Relaxed crystal structures

Ba5Bi2O9Cl2 (R-3m), relaxed in r2SCAN:
{"group": "R-3m", "cell": {"a": 6.019, "c": 38.028}, "sites": [["Ba", "3a", 0, 0, 0], ["Ba", "6c", 0, 0, 0.2761], ["Ba", "6c", 0, 0, 0.1109], ["Bi", "6c", 0, 0, 0.3699], ["O", "9e", 0.5, 0, 0], ["O", "18h", 0.1638, 0.8362, 0.0627], ["Cl", "6c", 0, 0, 0.1954]]}

Ba5Bi2O9Cl2 (R32), relaxed in r2SCAN:
{"group": "R32", "cell": {"a": 6.036, "c": 37.936}, "sites": [["Ba", "3a", 0, 0, 0], ["Ba", "6c", 0, 0, 0.2759], ["Ba", "6c", 0, 0, 0.1106], ["Bi", "6c", 0, 0, 0.3698], ["O", "9d", 0.5324, 0, 0], ["O", "18f", 0.1249, 0.3303, 0.0626], ["Cl", "6c", 0, 0, 0.195]]}

Ba5Sb2O9Cl2 (R-3m), relaxed in r2SCAN:
{"group": "R-3m", "cell": {"a": 5.856, "c": 37.859}, "sites": [["Ba", "3a", 0, 0, 0], ["Ba", "6c", 0, 0, 0.2755], ["Ba", "6c", 0, 0, 0.1093], ["Sb", "6c", 0, 0, 0.368], ["O", "9e", 0.5, 0, 0], ["O", "18h", 0.1701, 0.8299, 0.0605], ["Cl", "6c", 0, 0, 0.1946]]}

Ra5Bi2O9Cl2 (R-3m), relaxed in r2SCAN:
{"group": "R-3m", "cell": {"a": 6.113, "c": 39.135}, "sites": [["Ra", "3a", 0, 0, 0], ["Ra", "6c", 0, 0, 0.276], ["Ra", "6c", 0, 0, 0.1103], ["Bi", "6c", 0, 0, 0.369], ["O", "9e", 0.5, 0, 0], ["O", "18h", 0.1667, 0.8333, 0.0617], ["Cl", "6c", 0, 0, 0.195]]}
